Relaxed structures: P2/c ZnWO4(111) on P63mc CdSe(10-10)

2 cells of ZnWO4(111) on 3 of CdSe(10-10), with [10-1] along [0001]; the film is strained by +4.0% and −2.1% in the plane and −0.7% along its normal. The learned potential PET-MAD placed the film on the substrate, for up to three pairs of terminations. DFT then relaxed up to 6 Å on each side of the interface, with the rest of the substrate held and the rest of the film rigid, and the same atoms of each slab alone.

The interface (36 Cd, 112 O, 36 Se, 28 W and 28 Zn atoms), relaxed in r2SCAN+rVV10:
240
Lattice="0 7.0487 0 -12.9854 0 0 0 0 56" pbc="T T F"
Se -10.822 4.154 7.103
Se -6.494 4.154 7.103
Se -2.165 4.154 7.103
Cd -10.818 6.536 7.94
Cd -6.49 6.536 7.94
Cd -2.161 6.536 7.94
Cd -8.657 3.524 8.452
Cd -4.328 3.524 8.452
Cd 0 3.524 8.452
Se -8.656 0.805 8.571
Se -4.327 0.805 8.571
Se 0.001 0.805 8.571
Se -8.658 4.354 11.005
Se -4.329 4.354 11.005
Se -0.001 4.354 11.005
Cd -8.656 7.003 11.091
Cd -4.328 7.003 11.091
Cd 0.001 7.003 11.091
Se -10.821 0.87 12.283
Se -6.493 0.87 12.283
Se -2.164 0.87 12.283
Cd -10.821 3.523 12.283
Cd -6.493 3.523 12.283
Cd -2.164 3.523 12.283
Se -10.821 4.394 14.782
Se -6.493 4.394 14.782
Se -2.164 4.394 14.782
Cd -10.821 7.047 14.782
Cd -6.493 7.047 14.782
Cd -2.164 7.047 14.782
Se -8.657 0.87 16.032
Se -4.329 0.87 16.032
Se 0 0.87 16.032
Cd -8.657 3.523 16.032
Cd -4.329 3.523 16.032
Cd 0 3.523 16.032
Se -8.657 4.394 18.531
Se -4.329 4.394 18.531
Se 0 4.394 18.531
Cd -8.657 7.047 18.531
Cd -4.329 7.047 18.531
Cd 0 7.047 18.531
Se -10.821 0.87 19.78
Se -6.493 0.87 19.78
Se -2.164 0.87 19.78
Cd -10.821 3.523 19.78
Cd -6.493 3.523 19.78
Cd -2.164 3.523 19.78
Se -10.821 4.394 22.279
Se -6.493 4.394 22.279
Se -2.164 4.394 22.279
Cd -10.821 7.047 22.279
Cd -6.493 7.047 22.279
Cd -2.164 7.047 22.279
Cd -4.332 3.469 23.427
Se -4.314 0.836 23.545
Se -8.672 0.865 23.519
Cd -8.651 3.496 23.489
Cd -0.006 3.51 23.541
Se 0 0.852 23.589
Se -4.28 4.344 25.9
Se -8.454 4.536 25.912
Se -0.257 4.447 26.015
Cd -4.271 6.968 26.034
Cd -8.873 0.14 26.098
Cd -0.009 0.078 26.152
Cd -10.823 3.882 26.688
Se -6.533 0.719 27.084
Cd -6.373 3.318 27.068
Se -10.898 1.35 27.249
Cd -2.361 3.042 27.174
Se -2.174 0.427 27.554
O -10.53 5.539 28.345
O -4.304 2.488 28.465
O -0.474 2.173 29.249
O -2.256 4.297 29.175
O -7.04 5.296 29.242
O -8.712 0.552 29.302
W -7.104 0.01 29.719
Zn -10.458 1.835 29.689
O -0.021 5.633 29.712
O -4.984 0.101 29.877
O -6.579 2.043 29.883
W -0.665 3.813 29.921
Zn -3.853 5.499 29.945
Zn -1.188 0.364 30.031
O -11.573 3.664 30.015
W -10.944 5.499 30.034
W -4.58 2.025 30.122
Zn -7.666 3.693 30.308
O -11.189 0.258 30.57
O -4.719 3.899 30.65
O -2.906 1.656 30.745
O -9.36 5.107 30.803
O -9.11 2.462 31.199
O -2.497 6.024 31.29
O -7.246 6.92 31.514
O -0.937 3.533 31.646
O -0.503 0.687 31.939
O -7.039 4.213 32.096
O -5.197 2.029 32.182
O -11.732 5.495 32.171
W -11.887 0.25 32.631
Zn -2.2 2.095 32.622
Zn -8.658 5.672 32.624
O -11.377 2.155 32.669
W -5.375 3.862 32.656
O -4.862 5.721 32.68
O -9.831 0.296 32.909
Zn -6.05 0.357 33.032
W -9.339 2.173 32.977
O -3.309 3.845 32.972
W -2.793 5.689 33.042
Zn -12.492 3.809 33.064
O -2.997 0.484 33.525
O -9.51 3.996 33.499
O -7.711 1.817 33.635
O -1.17 5.37 33.695
O -0.883 2.535 34.16
O -7.378 6.081 34.165
O -12.133 0.046 34.393
O -5.641 3.57 34.393
O -5.363 0.783 34.882
O -11.856 4.307 34.882
O -10.027 2.146 35.028
O -3.534 5.67 35.028
W -3.721 0.476 35.511
Zn -6.967 2.241 35.528
W -10.213 4.001 35.511
Zn -0.474 5.766 35.528
O -3.206 2.313 35.571
O -9.699 5.838 35.571
O -1.635 0.428 35.859
Zn -10.858 0.494 35.901
W -1.121 2.263 35.918
O -8.128 3.952 35.859
Zn -4.366 4.019 35.901
W -7.614 5.787 35.918
O -7.802 0.595 36.404
O -1.309 4.119 36.404
O -12.464 1.957 36.547
O -5.971 5.481 36.547
O -5.693 2.694 37.036
O -12.186 6.218 37.036
O -3.957 0.18 37.27
O -10.45 3.704 37.27
O -10.173 0.917 37.759
O -3.68 4.441 37.759
O -1.851 2.279 37.905
O -8.344 5.804 37.905
W -8.53 0.61 38.389
Zn -11.776 2.375 38.405
O -8.016 2.447 38.448
W -2.037 4.135 38.389
Zn -5.283 5.899 38.405
O -1.523 5.971 38.448
O -6.444 0.561 38.736
O -12.937 4.086 38.736
Zn -2.682 0.628 38.778
W -5.93 2.396 38.795
Zn -9.175 4.152 38.778
W -12.423 5.921 38.795
O -12.611 0.729 39.281
O -6.119 4.253 39.281
O -4.288 2.091 39.424
O -10.78 5.615 39.424
O -10.503 2.828 39.913
O -4.01 6.352 39.913
O -8.767 0.313 40.147
O -2.274 3.838 40.147
O -1.997 1.05 40.636
O -8.489 4.575 40.636
O -6.66 2.413 40.782
O -0.167 5.937 40.782
W -0.354 0.744 41.266
Zn -3.6 2.509 41.282
O -12.825 2.581 41.325
W -6.846 4.268 41.266
Zn -10.093 6.033 41.282
O -6.332 6.105 41.325
O -11.254 0.695 41.613
O -4.761 4.22 41.613
Zn -7.492 0.762 41.655
W -10.739 2.53 41.672
Zn -0.999 4.286 41.655
W -4.247 6.054 41.672
O -4.435 0.862 42.157
O -10.928 4.386 42.157
O -9.097 2.224 42.301
O -2.604 5.749 42.301
O -2.327 2.961 42.791
O -8.819 6.486 42.791
O -0.59 0.447 43.024
O -7.083 3.971 43.024
O -6.755 1.192 43.492
O -0.262 4.717 43.492
O -11.458 2.523 43.668
O -4.965 6.048 43.668
Zn -8.452 2.736 44.133
Zn -1.96 6.261 44.133
W -5.152 0.822 44.174
W -11.645 4.347 44.174
O -4.638 2.708 44.288
O -11.131 6.232 44.288
W -2.614 2.784 44.541
W -9.106 6.308 44.541
O -3.13 0.835 44.567
Zn -12.278 0.911 44.594
O -9.623 4.36 44.567
Zn -5.786 4.436 44.594
O -9.2 1.032 44.998
O -2.708 4.556 44.998
O -0.983 2.29 45.145
O -7.476 5.815 45.145
O -7.072 3.04 45.594
O -0.58 6.565 45.594
O -5.486 0.47 45.922
O -11.979 3.994 45.922
O -11.547 1.41 46.437
O -5.054 4.935 46.437
O -3.221 2.721 46.664
O -9.714 6.245 46.664
Zn -0.481 2.729 46.994
Zn -6.973 6.253 46.994
Zn -4.017 1.036 47.144
Zn -10.51 4.561 47.144
W -9.992 1.009 47.29
W -7.265 2.833 47.343
W -3.499 4.533 47.29
W -0.772 6.357 47.343
O -9.398 2.92 47.373
O -2.905 6.444 47.373
O -7.944 0.954 47.506
O -1.452 4.478 47.506
O -0.858 1.007 47.941
O -5.712 2.227 47.926
O -7.351 4.531 47.941
O -12.204 5.751 47.926
O -10.473 0.791 48.896
O -3.981 4.316 48.896

The strained slab of P2/c ZnWO4(111) alone (112 O, 28 W and 28 Zn atoms), relaxed in r2SCAN+rVV10:
168
Lattice="0 7.0487 0 -12.9854 0 0 0 0 34.56" pbc="T T F"
O -4.065 2.415 6.956
O -10.448 5.769 6.997
O -1.913 4.007 7.718
O -8.799 0.915 7.882
O -7.093 5.716 7.922
O -0.411 1.719 8.091
O -6.594 2.266 8.378
O -11.427 3.531 8.433
O -5.178 0.333 8.485
W -7.24 0.351 8.52
W -0.507 3.468 8.537
O -12.899 5.449 8.47
W -4.517 2.208 8.57
W -10.914 5.495 8.598
Zn -10.367 1.907 8.651
Zn -0.934 0.031 8.911
Zn -7.583 3.964 8.866
Zn -4.334 5.831 9.13
O -11.135 0.222 9.273
O -4.743 3.973 9.253
O -3.008 1.713 9.433
O -9.325 5.052 9.414
O -2.501 6.03 9.939
O -8.986 2.498 10.02
O -7.441 0.06 10.258
O -0.883 3.423 10.299
O -7.003 4.308 10.747
O -0.478 0.624 10.75
O -5.31 2.048 10.861
O -11.69 5.449 10.923
Zn -2.166 2.088 11.237
O -11.332 2.132 11.34
Zn -8.691 5.611 11.299
O -4.867 5.791 11.251
W -11.822 0.183 11.354
W -5.386 3.789 11.356
O -3.368 3.88 11.631
O -9.798 0.269 11.657
W -9.311 2.162 11.743
Zn -12.489 3.752 11.75
W -2.79 5.718 11.72
Zn -6.086 0.333 11.768
O -2.996 0.494 12.215
O -9.491 4.001 12.237
O -7.68 1.811 12.41
O -1.195 5.347 12.388
O -0.897 2.543 12.872
O -7.372 6.079 12.873
O -12.135 0.056 13.104
O -5.643 3.58 13.104
O -5.365 0.793 13.593
O -11.858 4.317 13.593
O -10.029 2.155 13.739
O -3.536 5.68 13.739
W -3.723 0.486 14.222
Zn -6.969 2.251 14.239
W -10.215 4.011 14.222
Zn -0.476 5.776 14.239
O -3.208 2.323 14.282
O -9.701 5.847 14.282
O -1.637 0.438 14.57
Zn -10.861 0.504 14.612
W -1.123 2.272 14.629
O -8.13 3.962 14.57
Zn -4.368 4.028 14.612
W -7.616 5.797 14.629
O -7.804 0.605 15.114
O -1.311 4.129 15.114
O -12.466 1.967 15.258
O -5.973 5.491 15.258
O -5.695 2.704 15.747
O -12.188 6.228 15.747
O -3.959 0.189 15.981
O -10.452 3.714 15.981
O -10.175 0.927 16.47
O -3.682 4.451 16.47
O -1.853 2.289 16.616
O -8.345 5.814 16.616
W -8.532 0.62 17.099
Zn -11.778 2.385 17.116
W -2.039 4.144 17.099
Zn -5.285 5.909 17.116
O -8.018 2.457 17.159
O -1.525 5.981 17.159
O -6.446 0.571 17.447
O -12.939 4.096 17.447
Zn -2.684 0.638 17.489
W -5.932 2.406 17.506
Zn -9.177 4.162 17.489
W -12.425 5.93 17.506
O -12.613 0.738 17.991
O -6.121 4.263 17.991
O -4.29 2.101 18.135
O -10.783 5.625 18.135
O -10.505 2.837 18.624
O -4.012 6.362 18.624
O -8.768 0.323 18.858
O -2.276 3.848 18.858
O -1.998 1.06 19.347
O -8.491 4.585 19.347
O -6.662 2.423 19.493
O -0.169 5.947 19.493
W -0.356 0.754 19.976
Zn -3.602 2.519 19.992
O -12.827 2.59 20.036
W -6.848 4.278 19.976
Zn -10.095 6.043 19.992
O -6.334 6.115 20.036
O -11.256 0.705 20.324
O -4.763 4.229 20.324
Zn -7.494 0.771 20.366
W -10.742 2.54 20.383
Zn -1.001 4.296 20.366
W -4.249 6.064 20.383
O -4.437 0.872 20.868
O -10.93 4.396 20.868
O -9.099 2.234 21.012
O -2.607 5.759 21.012
O -2.329 2.971 21.501
O -8.821 6.495 21.501
O -0.592 0.457 21.735
O -7.085 3.981 21.735
O -6.757 1.202 22.203
O -0.264 4.727 22.203
O -11.46 2.533 22.379
O -4.968 6.057 22.379
Zn -8.454 2.746 22.844
Zn -1.962 6.271 22.844
W -5.154 0.832 22.885
W -11.647 4.356 22.885
O -4.64 2.717 22.999
O -11.133 6.242 22.999
O -3.132 0.845 23.278
Zn -12.28 0.921 23.305
W -2.616 2.794 23.252
O -9.625 4.369 23.278
Zn -5.788 4.445 23.305
W -9.108 6.318 23.252
O -9.203 1.042 23.709
O -2.71 4.566 23.709
O -0.985 2.3 23.856
O -7.478 5.824 23.856
O -7.074 3.05 24.305
O -0.582 6.574 24.305
O -5.488 0.48 24.633
O -11.981 4.004 24.633
O -11.549 1.42 25.148
O -5.056 4.944 25.148
O -3.223 2.731 25.375
O -9.716 6.255 25.375
Zn -0.483 2.739 25.705
Zn -6.975 6.263 25.705
Zn -4.019 1.046 25.855
Zn -10.512 4.571 25.855
W -9.994 1.019 26.001
W -3.501 4.543 26.001
W -7.267 2.843 26.054
O -9.4 2.929 26.084
W -0.774 6.367 26.054
O -2.907 6.454 26.084
O -7.946 0.964 26.217
O -1.454 4.488 26.217
O -5.714 2.237 26.637
O -12.206 5.761 26.637
O -0.86 1.017 26.652
O -7.353 4.541 26.652
O -10.476 0.801 27.607
O -3.983 4.325 27.607
